Relaxed structures from a DFT study of Y on Cu's site at the extrinsic stacking fault on (111) in Cu (Fm-3m)

They can include metastable forms and reference structures, such as a clean host or a free molecule. Learned potentials proposed many of the starting structures, and made any amorphous part.

A guest at one site (Cu155Y), relaxed in r2SCAN:
156
Lattice="7.5852 -4.3793 0 0 8.7586 0 0 0 26.8477" pbc="T T T"
Cu 5.057 -2.92 2.046
Cu 1.264 -0.729 2.043
Cu 3.793 -0.729 2.043
Cu 6.321 -0.73 2.044
Cu 0.001 1.459 2.043
Cu 2.528 1.46 2.045
Cu 5.056 1.459 2.043
Cu 1.265 3.649 2.043
Cu 3.792 3.649 2.043
Cu 6.321 3.649 2.044
Cu 0 5.839 2.046
Cu 2.528 5.839 2.044
Cu 6.323 -3.648 4.098
Cu 2.528 -1.46 4.098
Cu 5.054 -1.459 4.098
Cu 1.264 0.73 4.097
Cu 3.793 0.73 4.097
Cu 6.319 0.731 4.098
Cu 0 2.92 4.098
Cu 2.528 2.92 4.097
Cu 5.057 2.92 4.098
Cu 1.264 5.106 4.098
Cu 3.793 5.106 4.098
Cu 0.003 7.3 4.098
Cu 6.315 -2.184 6.151
Cu 0.004 0.002 6.154
Cu 2.528 -0.001 6.151
Cu 5.053 0.002 6.154
Cu 7.577 0.003 6.151
Cu 1.264 2.19 6.151
Cu 3.793 2.19 6.151
Cu 6.327 2.196 6.151
Cu 2.528 4.375 6.154
Cu 5.065 4.382 6.151
Cu 1.266 6.56 6.151
Cu 3.791 6.56 6.151
Cu 5.057 -2.92 8.218
Cu 7.565 -2.906 8.19
Cu 3.79 -0.754 8.19
Cu 6.313 -0.725 8.224
Cu 2.528 1.46 8.206
Cu 5.077 1.474 8.19
Cu 1.242 3.66 8.19
Cu 3.814 3.66 8.19
Cu 6.329 3.654 8.224
Cu 0 5.839 8.218
Cu 2.528 5.83 8.224
Cu 1.266 8.005 8.19
Cu 1.186 0.685 10.181
Cu 3.871 0.685 10.181
Cu 2.528 3.01 10.181
Cu 5.082 -1.475 10.291
Cu 2.528 -1.425 10.305
Cu 6.347 0.715 10.291
Cu 0.03 2.902 10.305
Cu 5.027 2.902 10.305
Cu 7.56 2.905 10.291
Cu 1.264 5.139 10.291
Cu 3.793 5.139 10.291
Cu 6.295 5.095 10.291
Cu 5.057 -2.92 12.387
Cu 7.459 -2.92 12.387
Cu 3.856 -0.84 12.387
Cu 6.321 -0.73 12.387
Y 2.528 1.46 12.387
Cu 5.183 1.46 12.387
Cu 6.321 3.649 12.387
Cu 1.201 3.759 12.387
Cu 3.856 3.759 12.387
Cu 0 5.839 12.387
Cu 2.528 5.839 12.387
Cu 1.201 7.919 12.387
Cu 6.295 -2.175 14.482
Cu 0.03 0.017 14.468
Cu 5.027 0.017 14.468
Cu 7.56 0.015 14.482
Cu 6.347 2.204 14.482
Cu 2.528 4.345 14.468
Cu 5.082 4.394 14.482
Cu 1.264 6.539 14.482
Cu 3.793 6.539 14.482
Cu 2.528 -0.091 14.592
Cu 1.186 2.235 14.592
Cu 3.871 2.235 14.592
Cu 6.329 -0.734 16.549
Cu 6.313 3.645 16.549
Cu 2.528 5.848 16.549
Cu 5.057 -2.92 16.555
Cu 7.565 -2.933 16.583
Cu 3.814 -0.74 16.583
Cu 5.077 1.446 16.583
Cu 2.528 1.46 16.567
Cu 1.266 3.673 16.583
Cu 3.79 3.673 16.583
Cu 0 5.839 16.555
Cu 1.242 8.018 16.583
Cu 2.528 -1.456 18.62
Cu 5.065 -1.462 18.622
Cu 1.264 0.73 18.622
Cu 3.793 0.73 18.622
Cu 6.327 0.724 18.622
Cu 0.004 2.917 18.62
Cu 2.528 2.92 18.622
Cu 5.053 2.917 18.62
Cu 7.577 2.917 18.622
Cu 1.266 5.118 18.622
Cu 3.791 5.118 18.622
Cu 6.315 5.103 18.622
Cu 3.793 -2.187 20.675
Cu 6.323 -2.191 20.675
Cu 0 0 20.675
Cu 2.528 0 20.676
Cu 5.057 0 20.675
Cu 1.264 2.19 20.676
Cu 3.793 2.19 20.676
Cu 6.319 2.188 20.675
Cu 0.003 4.378 20.675
Cu 2.528 4.379 20.675
Cu 5.054 4.378 20.675
Cu 1.264 6.572 20.675
Cu 5.057 -2.92 22.727
Cu 1.265 -0.73 22.73
Cu 3.792 -0.73 22.73
Cu 6.321 -0.73 22.729
Cu 0.001 1.46 22.73
Cu 2.528 1.46 22.728
Cu 5.056 1.46 22.73
Cu 1.264 3.649 22.73
Cu 3.793 3.649 22.73
Cu 6.321 3.649 22.729
Cu 0 5.839 22.727
Cu 2.528 5.839 22.729
Cu 6.32 -3.649 24.783
Cu 2.528 -1.46 24.785
Cu 5.057 -1.46 24.783
Cu 1.264 0.73 24.783
Cu 3.792 0.73 24.783
Cu 6.322 0.73 24.783
Cu 0 2.919 24.785
Cu 2.528 2.919 24.783
Cu 5.057 2.919 24.785
Cu 1.264 5.11 24.783
Cu 3.793 5.11 24.783
Cu 0 7.298 24.783
Cu 3.793 -2.19 26.838
Cu 6.32 -2.19 26.838
Cu 0 0 26.836
Cu 2.528 0 26.838
Cu 5.057 0 26.836
Cu 1.264 2.189 26.838
Cu 3.792 2.189 26.838
Cu 6.322 2.189 26.838
Cu 0 4.38 26.838
Cu 2.528 4.379 26.836
Cu 5.057 4.38 26.838
Cu 1.264 6.569 26.838

A guest at one site (Cu155Y), relaxed in r2SCAN:
156
Lattice="7.5852 -4.3793 0 0 8.7586 0 0 0 26.8477" pbc="T T T"
Cu 5.055 -2.918 2.036
Cu 7.582 -2.918 2.027
Cu 3.787 -0.727 2.03
Cu 6.319 -0.729 2.036
Cu 2.531 1.461 2.027
Cu 5.059 1.461 2.036
Cu 1.264 3.643 2.03
Cu 3.795 3.651 2.036
Cu 6.327 3.653 2.03
Cu 0 5.837 2.036
Cu 2.529 5.837 2.036
Cu 1.264 8.026 2.027
Cu 6.318 -3.645 4.084
Cu 7.58 -1.46 4.084
Cu 5.04 -1.45 4.082
Cu 1.264 0.73 4.069
Cu 3.795 0.734 4.084
Cu 6.321 0.73 4.103
Cu 2.533 2.92 4.084
Cu 5.074 2.929 4.082
Cu 1.264 5.09 4.082
Cu 3.793 5.109 4.103
Cu 0.002 7.294 4.084
Cu 2.526 7.294 4.084
Cu 6.281 -2.167 6.108
Cu 2.531 -0.001 6.118
Cu 1.264 2.192 6.118
Cu 3.832 2.213 6.108
Cu 7.583 4.378 6.118
Cu 1.264 6.523 6.108
Cu 5.043 0.01 6.166
Cu 7.583 -0.017 6.166
Cu 6.337 2.197 6.166
Cu 2.53 4.362 6.166
Cu 5.071 4.39 6.166
Cu 3.777 6.576 6.166
Cu 7.514 -2.878 8.097
Cu 2.599 1.501 8.097
Cu 1.264 7.947 8.097
Cu 5.029 -2.894 8.22
Cu 6.285 -0.718 8.22
Cu 5.085 1.485 8.22
Cu 3.829 3.661 8.22
Cu 0.008 5.802 8.22
Cu 2.52 5.802 8.22
Cu 3.75 -0.705 8.255
Cu 1.264 3.6 8.255
Cu 6.364 3.674 8.255
Cu 5.024 -1.441 10.32
Cu 7.485 -1.369 10.321
Y 1.264 0.73 10.316
Cu 6.321 0.73 10.319
Cu 3.922 0.771 10.321
Cu 7.556 2.787 10.321
Cu 5.09 2.939 10.32
Cu 2.629 3.011 10.321
Cu 1.264 5.071 10.32
Cu 3.793 5.109 10.319
Cu 6.192 5.151 10.321
Cu 2.557 7.166 10.321
Cu 5.028 -2.894 12.418
Cu 3.75 -0.705 12.384
Cu 6.284 -0.718 12.418
Cu 5.086 1.486 12.418
Cu 1.264 3.6 12.384
Cu 3.829 3.662 12.418
Cu 6.364 3.674 12.384
Cu 0.008 5.801 12.418
Cu 2.52 5.801 12.418
Cu 7.513 -2.878 12.537
Cu 2.6 1.501 12.537
Cu 1.264 7.946 12.537
Cu 6.283 -2.167 14.533
Cu 2.53 -0.001 14.52
Cu 5.045 0.01 14.477
Cu 7.582 -0.015 14.477
Cu 1.264 2.191 14.52
Cu 3.831 2.212 14.533
Cu 6.335 2.195 14.477
Cu 2.531 4.364 14.477
Cu 5.068 4.389 14.477
Cu 7.584 4.378 14.52
Cu 1.264 6.525 14.533
Cu 3.778 6.574 14.477
Cu 7.581 -2.917 16.565
Cu 3.797 -0.732 16.555
Cu 6.322 -0.722 16.561
Cu 2.532 1.462 16.565
Cu 5.064 1.455 16.561
Cu 7.578 1.456 16.561
Cu 6.317 3.647 16.555
Cu 1.264 3.654 16.555
Cu 3.792 3.658 16.561
Cu 2.536 5.835 16.561
Cu 5.05 5.834 16.561
Cu 1.264 8.024 16.565
Cu 2.529 -1.46 18.613
Cu 5.059 -1.461 18.608
Cu 1.264 0.73 18.612
Cu 3.793 0.729 18.613
Cu 6.321 0.73 18.618
Cu 0.001 2.92 18.613
Cu 2.528 2.92 18.613
Cu 5.055 2.918 18.608
Cu 7.584 2.92 18.613
Cu 1.264 5.111 18.608
Cu 3.793 5.109 18.618
Cu 6.321 5.108 18.613
Cu 3.794 -2.189 20.666
Cu 6.321 -2.19 20.667
Cu 0.001 0 20.666
Cu 2.528 0 20.666
Cu 5.057 -0.001 20.666
Cu 1.264 2.189 20.666
Cu 3.793 2.19 20.667
Cu 6.32 2.19 20.666
Cu 0.001 4.38 20.666
Cu 2.527 4.38 20.666
Cu 5.057 4.378 20.666
Cu 1.264 6.569 20.667
Cu 1.264 -0.73 22.719
Cu 3.792 -0.73 22.718
Cu 6.321 -0.729 22.72
Cu 0 1.46 22.719
Cu 2.529 1.46 22.719
Cu 5.057 1.459 22.72
Cu 7.584 1.46 22.72
Cu 1.264 3.649 22.718
Cu 6.321 3.65 22.718
Cu 3.792 3.65 22.72
Cu 2.529 5.839 22.72
Cu 5.056 5.838 22.72
Cu 6.321 -3.65 24.773
Cu 2.529 -1.46 24.773
Cu 5.056 -1.459 24.771
Cu 1.264 0.73 24.771
Cu 3.793 0.73 24.773
Cu 6.321 0.73 24.776
Cu 0 2.92 24.773
Cu 2.528 2.92 24.773
Cu 5.058 2.92 24.771
Cu 1.264 5.108 24.771
Cu 3.793 5.109 24.776
Cu 0 7.299 24.773
Cu 3.793 -2.189 26.828
Cu 6.319 -2.189 26.825
Cu 0.001 0 26.823
Cu 2.528 0 26.823
Cu 5.056 0 26.828
Cu 1.264 2.189 26.823
Cu 3.794 2.191 26.825
Cu 6.321 2.19 26.828
Cu 0 4.379 26.828
Cu 2.528 4.379 26.828
Cu 5.057 4.379 26.828
Cu 1.264 6.567 26.825

A guest at one site (Cu155Y), relaxed in r2SCAN:
156
Lattice="7.5852 -4.3793 0 0 8.7586 0 0 0 26.8477" pbc="T T T"
Cu 5.057 -2.92 2.036
Cu 7.583 -2.915 2.022
Cu 3.79 -0.734 2.022
Cu 6.304 -0.72 2.018
Cu 2.528 1.46 2.008
Cu 5.059 1.464 2.022
Cu 1.259 3.649 2.022
Cu 3.797 3.649 2.022
Cu 6.338 3.659 2.018
Cu 0 5.839 2.036
Cu 2.528 5.82 2.018
Cu 1.267 8.025 2.022
Cu 7.547 -1.438 4.048
Cu 5.095 2.941 4.048
Cu 2.528 7.255 4.048
Cu 6.332 -3.64 4.099
Cu 5.043 -1.455 4.099
Cu 1.262 0.729 4.058
Cu 3.794 0.729 4.058
Cu 6.31 0.739 4.099
Cu 2.528 2.922 4.058
Cu 1.262 5.095 4.099
Cu 3.795 5.095 4.099
Cu 0.013 7.304 4.099
Cu 2.528 -0.079 6.043
Cu 1.196 2.229 6.043
Cu 3.861 2.229 6.043
Cu 6.297 -2.17 6.158
Cu 0.031 0.018 6.181
Cu 5.026 0.018 6.181
Cu 7.556 0.011 6.158
Cu 6.345 2.209 6.158
Cu 2.528 4.344 6.181
Cu 5.086 4.391 6.158
Cu 1.269 6.538 6.158
Cu 3.788 6.538 6.158
Cu 5.057 -2.92 8.248
Cu 7.458 -2.916 8.25
Cu 3.853 -0.842 8.25
Cu 5.184 1.463 8.25
Cu 1.198 3.758 8.25
Cu 3.859 3.758 8.25
Cu 0 5.839 8.248
Cu 1.204 7.917 8.25
Cu 6.318 -0.728 8.252
Y 2.528 1.46 8.265
Cu 6.324 3.651 8.252
Cu 2.528 5.836 8.252
Cu 5.081 -1.475 10.347
Cu 2.528 -1.426 10.334
Cu 6.346 0.717 10.347
Cu 0.029 2.903 10.334
Cu 5.028 2.903 10.334
Cu 7.561 2.904 10.347
Cu 1.263 5.137 10.347
Cu 3.794 5.137 10.347
Cu 6.296 5.096 10.347
Cu 1.184 0.684 10.462
Cu 3.872 0.684 10.462
Cu 2.528 3.012 10.462
Cu 5.057 -2.92 12.418
Cu 7.564 -2.905 12.449
Cu 3.79 -0.755 12.449
Cu 6.312 -0.725 12.412
Cu 2.528 1.46 12.433
Cu 5.078 1.474 12.449
Cu 1.241 3.66 12.449
Cu 3.815 3.66 12.449
Cu 6.33 3.655 12.412
Cu 0 5.839 12.418
Cu 2.528 5.829 12.412
Cu 1.266 8.004 12.449
Cu 6.314 -2.183 14.491
Cu 0.004 0.002 14.488
Cu 2.528 0 14.491
Cu 5.052 0.002 14.488
Cu 7.576 0.003 14.491
Cu 1.264 2.19 14.491
Cu 3.793 2.19 14.491
Cu 6.328 2.196 14.491
Cu 2.528 4.374 14.488
Cu 5.066 4.382 14.491
Cu 1.266 6.56 14.491
Cu 3.79 6.56 14.491
Cu 1.264 -0.731 16.549
Cu 3.792 -0.731 16.549
Cu 6.319 -0.729 16.547
Cu -0.001 1.46 16.549
Cu 2.528 1.46 16.548
Cu 5.057 1.46 16.549
Cu 1.263 3.65 16.549
Cu 3.793 3.65 16.549
Cu 6.323 3.65 16.547
Cu 2.528 5.837 16.547
Cu 5.057 -2.92 16.552
Cu 0 5.839 16.552
Cu 6.321 -3.65 18.602
Cu 5.057 -1.46 18.602
Cu 7.584 -1.459 18.601
Cu 1.264 0.73 18.601
Cu 3.793 0.73 18.601
Cu 6.321 0.73 18.602
Cu 2.528 2.919 18.601
Cu 5.058 2.92 18.601
Cu 1.264 5.109 18.602
Cu 3.792 5.109 18.602
Cu 0 7.299 18.602
Cu 2.528 7.298 18.601
Cu 3.793 -2.19 20.656
Cu 6.321 -2.19 20.656
Cu 0 0 20.654
Cu 2.528 -0.001 20.654
Cu 5.057 0 20.654
Cu 1.264 2.19 20.654
Cu 3.793 2.19 20.654
Cu 6.321 2.189 20.656
Cu 0.001 4.38 20.656
Cu 2.528 4.379 20.654
Cu 5.056 4.38 20.656
Cu 1.263 6.569 20.656
Cu 5.057 -2.92 22.712
Cu 1.264 -0.73 22.709
Cu 3.793 -0.73 22.709
Cu 6.32 -0.729 22.707
Cu 0 1.46 22.709
Cu 2.528 1.46 22.704
Cu 5.057 1.46 22.709
Cu 1.264 3.65 22.709
Cu 3.793 3.65 22.709
Cu 6.322 3.65 22.707
Cu 0 5.839 22.712
Cu 2.528 5.838 22.707
Cu 6.322 -3.65 24.765
Cu 5.057 -1.459 24.765
Cu 7.584 -1.459 24.761
Cu 1.265 0.731 24.759
Cu 3.791 0.731 24.759
Cu 6.32 0.73 24.765
Cu 2.528 2.918 24.759
Cu 5.058 2.92 24.761
Cu 1.265 5.109 24.765
Cu 3.792 5.109 24.765
Cu 0 7.299 24.765
Cu 2.528 7.297 24.761
Cu 6.319 -2.188 26.819
Cu 0.006 0.003 26.814
Cu 2.528 -0.002 26.812
Cu 5.051 0.003 26.814
Cu 7.583 0.001 26.819
Cu 1.262 2.191 26.812
Cu 3.795 2.191 26.812
Cu 6.323 2.191 26.819
Cu 2.528 4.373 26.814
Cu 5.059 4.38 26.819
Cu 1.265 6.567 26.819
Cu 3.792 6.567 26.819

A guest at one site (Cu155Y), relaxed in r2SCAN:
156
Lattice="7.5852 -4.3793 0 0 8.7586 0 0 0 26.8477" pbc="T T T"
Cu 5.057 -2.92 2.059
Cu 7.458 -2.919 2.059
Cu 3.856 -0.84 2.059
Cu 6.321 -0.73 2.059
Y 2.528 1.46 2.058
Cu 5.184 1.46 2.059
Cu 6.321 3.649 2.059
Cu 1.201 3.759 2.059
Cu 3.856 3.759 2.059
Cu 0 5.839 2.059
Cu 2.528 5.839 2.059
Cu 1.201 7.919 2.059
Cu 2.528 -1.425 4.13
Cu 0.03 2.902 4.13
Cu 5.026 2.902 4.13
Cu 5.085 -1.471 4.153
Cu 6.345 0.711 4.153
Cu 7.557 2.908 4.153
Cu 1.268 5.14 4.153
Cu 3.788 5.14 4.153
Cu 6.297 5.09 4.153
Cu 1.194 0.689 4.272
Cu 3.863 0.689 4.272
Cu 2.528 3 4.272
Cu 3.795 -2.175 6.212
Cu 6.332 -2.199 6.212
Cu 6.31 2.18 6.212
Cu 0.014 4.374 6.212
Cu 5.043 4.374 6.212
Cu 1.262 6.583 6.212
Cu 2.528 -0.002 6.254
Cu 5.096 -0.023 6.265
Cu 1.262 2.191 6.254
Cu 3.794 2.191 6.254
Cu 2.528 4.425 6.265
Cu 7.546 4.357 6.265
Cu 5.057 -2.92 8.274
Cu 7.583 -2.924 8.288
Cu 3.797 -0.73 8.288
Cu 6.338 -0.74 8.293
Cu 2.528 1.46 8.302
Cu 5.059 1.455 8.288
Cu 6.304 3.64 8.293
Cu 1.267 3.654 8.288
Cu 3.79 3.654 8.288
Cu 0 5.839 8.274
Cu 2.528 5.859 8.293
Cu 1.259 8.029 8.288
Cu 2.528 -1.453 10.349
Cu 5.059 -1.46 10.343
Cu 1.262 0.729 10.349
Cu 3.795 0.729 10.349
Cu 6.322 0.729 10.343
Cu 0.006 2.916 10.349
Cu 2.528 2.922 10.349
Cu 5.051 2.916 10.349
Cu 7.583 2.919 10.343
Cu 1.265 5.111 10.343
Cu 3.792 5.111 10.343
Cu 6.32 5.108 10.343
Cu 5.057 -2.92 12.4
Cu 7.584 -2.921 12.404
Cu 3.794 -0.73 12.404
Cu 6.323 -0.731 12.402
Cu 2.528 1.46 12.402
Cu 5.058 1.458 12.404
Cu 6.319 3.648 12.402
Cu 1.265 3.651 12.404
Cu 3.792 3.651 12.404
Cu 0 5.839 12.4
Cu 2.528 5.841 12.402
Cu 1.263 8.029 12.404
Cu 3.794 -2.19 14.46
Cu 6.32 -2.19 14.46
Cu 2.528 -0.001 14.458
Cu 5.058 0 14.459
Cu 1.263 2.19 14.458
Cu 3.793 2.19 14.458
Cu 6.322 2.189 14.46
Cu 0 4.38 14.46
Cu 2.528 4.38 14.459
Cu 5.056 4.38 14.46
Cu 7.584 4.379 14.459
Cu 1.263 6.569 14.46
Cu 5.057 -2.92 16.521
Cu 1.264 -0.73 16.518
Cu 3.793 -0.73 16.518
Cu 6.32 -0.73 16.516
Cu 0 1.46 16.518
Cu 2.528 1.46 16.513
Cu 5.057 1.46 16.518
Cu 1.264 3.65 16.518
Cu 3.793 3.65 16.518
Cu 6.321 3.65 16.516
Cu 0 5.839 16.521
Cu 2.528 5.839 16.516
Cu 6.322 -3.65 18.572
Cu 5.057 -1.459 18.572
Cu 7.584 -1.459 18.569
Cu 1.266 0.731 18.566
Cu 3.791 0.731 18.566
Cu 6.32 0.73 18.572
Cu 2.528 2.918 18.566
Cu 5.058 2.92 18.569
Cu 1.265 5.109 18.572
Cu 3.792 5.109 18.572
Cu 0 7.299 18.572
Cu 2.528 7.297 18.569
Cu 6.319 -2.188 20.627
Cu 0.006 0.003 20.62
Cu 2.528 -0.002 20.619
Cu 5.051 0.003 20.62
Cu 7.583 0.001 20.627
Cu 1.262 2.191 20.619
Cu 3.795 2.191 20.619
Cu 6.323 2.191 20.627
Cu 2.528 4.372 20.62
Cu 5.059 4.38 20.627
Cu 1.264 6.567 20.627
Cu 3.792 6.567 20.627
Cu 5.057 -2.92 22.691
Cu 7.583 -2.915 22.676
Cu 3.79 -0.734 22.676
Cu 6.304 -0.72 22.672
Cu 2.528 1.46 22.661
Cu 5.059 1.464 22.676
Cu 1.259 3.649 22.676
Cu 3.798 3.649 22.676
Cu 6.338 3.659 22.672
Cu 0 5.839 22.691
Cu 2.528 5.819 22.672
Cu 1.267 8.025 22.676
Cu 7.545 -1.437 24.701
Cu 1.262 0.729 24.711
Cu 3.794 0.729 24.711
Cu 2.528 2.922 24.711
Cu 5.096 2.942 24.701
Cu 2.528 7.253 24.701
Cu 6.332 -3.64 24.754
Cu 5.043 -1.455 24.754
Cu 6.309 0.739 24.754
Cu 1.262 5.094 24.754
Cu 3.795 5.094 24.754
Cu 0.014 7.304 24.754
Cu 2.528 -0.081 26.693
Cu 1.194 2.23 26.693
Cu 3.863 2.23 26.693
Cu 6.297 -2.171 26.813
Cu 0.031 0.018 26.836
Cu 5.026 0.018 26.836
Cu 7.556 0.012 26.813
Cu 6.345 2.209 26.813
Cu 2.528 4.344 26.836
Cu 5.086 4.391 26.813
Cu 1.269 6.538 26.813
Cu 3.788 6.538 26.813

A guest at one site (Cu155Y), relaxed in r2SCAN:
156
Lattice="7.5852 -4.3793 0 0 8.7586 0 0 0 26.8477" pbc="T T T"
Cu 5.087 -2.937 2.066
Cu 3.817 -0.749 2.089
Cu 6.325 -0.699 2.089
Cu 2.498 1.442 2.066
Cu 5.028 1.448 2.089
Cu 3.768 3.63 2.089
Cu 1.26 3.68 2.089
Cu 2.557 5.827 2.089
Cu 0 5.875 2.066
Cu 1.335 -0.771 2.209
Cu 0 1.541 2.209
Cu 6.251 3.609 2.209
Cu 5.071 -1.465 4.147
Cu 3.781 0.72 4.147
Cu 6.318 0.745 4.147
Cu 2.514 2.914 4.147
Cu 1.267 5.124 4.147
Cu 3.804 5.1 4.147
Cu 6.319 -3.648 4.19
Cu 2.568 -1.483 4.201
Cu 1.266 0.731 4.19
Cu 5.017 2.897 4.201
Cu 0 2.965 4.201
Cu 0 7.297 4.19
Cu 3.81 -2.2 6.229
Cu 6.324 -2.185 6.225
Cu 0 0 6.24
Cu 2.531 -0.005 6.225
Cu 5.057 0 6.211
Cu 1.261 2.194 6.225
Cu 3.775 2.18 6.229
Cu 6.316 2.19 6.225
Cu 0 4.399 6.229
Cu 2.528 4.379 6.211
Cu 5.055 4.375 6.225
Cu 1.269 6.569 6.225
Cu 5.063 -2.923 8.28
Cu 1.266 -0.731 8.281
Cu 3.794 -0.731 8.274
Cu 6.321 -0.728 8.274
Cu 0 1.462 8.281
Cu 2.523 1.456 8.28
Cu 5.055 1.459 8.274
Cu 3.791 3.648 8.274
Cu 6.319 3.648 8.281
Cu 1.264 3.652 8.274
Cu 0 5.846 8.28
Cu 2.53 5.838 8.274
Cu 6.322 -3.65 10.339
Cu 2.53 -1.461 10.337
Cu 5.057 -1.46 10.333
Cu 1.263 0.729 10.339
Cu 3.792 0.73 10.333
Cu 6.322 0.73 10.333
Cu 0 2.921 10.337
Cu 2.528 2.919 10.333
Cu 5.055 2.919 10.337
Cu 1.264 5.109 10.333
Cu 3.793 5.11 10.333
Cu 0 7.3 10.339
Cu 5.057 -2.92 12.392
Cu 1.265 -0.73 12.392
Cu 3.793 -0.729 12.392
Cu 6.32 -0.73 12.392
Cu 0 1.461 12.392
Cu 2.528 1.459 12.392
Cu 5.057 1.459 12.392
Cu 1.265 3.65 12.392
Cu 6.32 3.649 12.392
Cu 3.792 3.65 12.392
Cu 0 5.84 12.392
Cu 2.528 5.838 12.392
Cu 3.792 -2.19 14.447
Cu 6.321 -2.189 14.449
Cu 0 0 14.445
Cu 2.529 0 14.449
Cu 1.264 2.19 14.449
Cu 3.793 2.19 14.447
Cu 6.32 2.189 14.449
Cu 0 4.379 14.447
Cu 5.056 4.379 14.449
Cu 1.265 6.569 14.449
Cu 5.057 0 14.451
Cu 2.528 4.379 14.451
Cu 5.056 -2.919 16.506
Cu 1.263 -0.729 16.503
Cu 3.792 -0.73 16.509
Cu 6.321 -0.73 16.509
Cu 0 1.458 16.503
Cu 2.53 1.46 16.506
Cu 5.057 1.46 16.509
Cu 1.264 3.649 16.509
Cu 3.793 3.649 16.509
Cu 6.322 3.65 16.503
Cu 0 5.838 16.506
Cu 2.529 5.84 16.509
Cu 6.319 -3.648 18.555
Cu 2.523 -1.456 18.556
Cu 5.055 -1.459 18.562
Cu 1.266 0.731 18.555
Cu 3.794 0.731 18.562
Cu 6.321 0.728 18.562
Cu 0 2.913 18.556
Cu 2.53 2.92 18.562
Cu 5.063 2.923 18.556
Cu 1.264 5.107 18.562
Cu 3.791 5.11 18.562
Cu 0 7.296 18.555
Cu 3.776 -2.18 20.608
Cu 6.316 -2.19 20.612
Cu 0 0 20.598
Cu 2.531 0.004 20.612
Cu 5.057 0 20.627
Cu 1.269 2.189 20.612
Cu 3.81 2.199 20.608
Cu 6.324 2.186 20.612
Cu 0 4.36 20.608
Cu 2.528 4.379 20.627
Cu 5.055 4.384 20.612
Cu 1.261 6.565 20.612
Cu 5.017 -2.897 22.636
Cu 1.266 -0.731 22.646
Cu 0 1.462 22.646
Cu 2.568 1.483 22.636
Cu 6.319 3.648 22.646
Cu 0 5.794 22.636
Cu 3.781 -0.72 22.689
Cu 6.318 -0.745 22.689
Cu 5.071 1.465 22.689
Cu 1.267 3.635 22.689
Cu 3.804 3.659 22.689
Cu 2.514 5.844 22.689
Cu 6.251 -3.609 24.629
Cu 1.334 0.77 24.629
Cu 0 7.218 24.629
Cu 5.028 -1.448 24.748
Cu 3.817 0.749 24.748
Cu 6.325 0.699 24.748
Cu 2.557 2.931 24.748
Cu 1.26 5.079 24.748
Cu 3.768 5.128 24.748
Cu 2.498 -1.442 24.771
Cu 0 2.884 24.771
Cu 5.087 2.937 24.771
Cu 3.793 -2.19 26.842
Cu 6.258 -2.08 26.842
Y 0 0 26.843
Cu 2.655 0 26.842
Cu 5.057 0 26.842
Cu 6.258 2.08 26.842
Cu 3.792 2.19 26.842
Cu 1.328 2.3 26.842
Cu 0 4.379 26.842
Cu 2.528 4.379 26.842
Cu 4.93 4.379 26.842
Cu 1.328 6.459 26.842
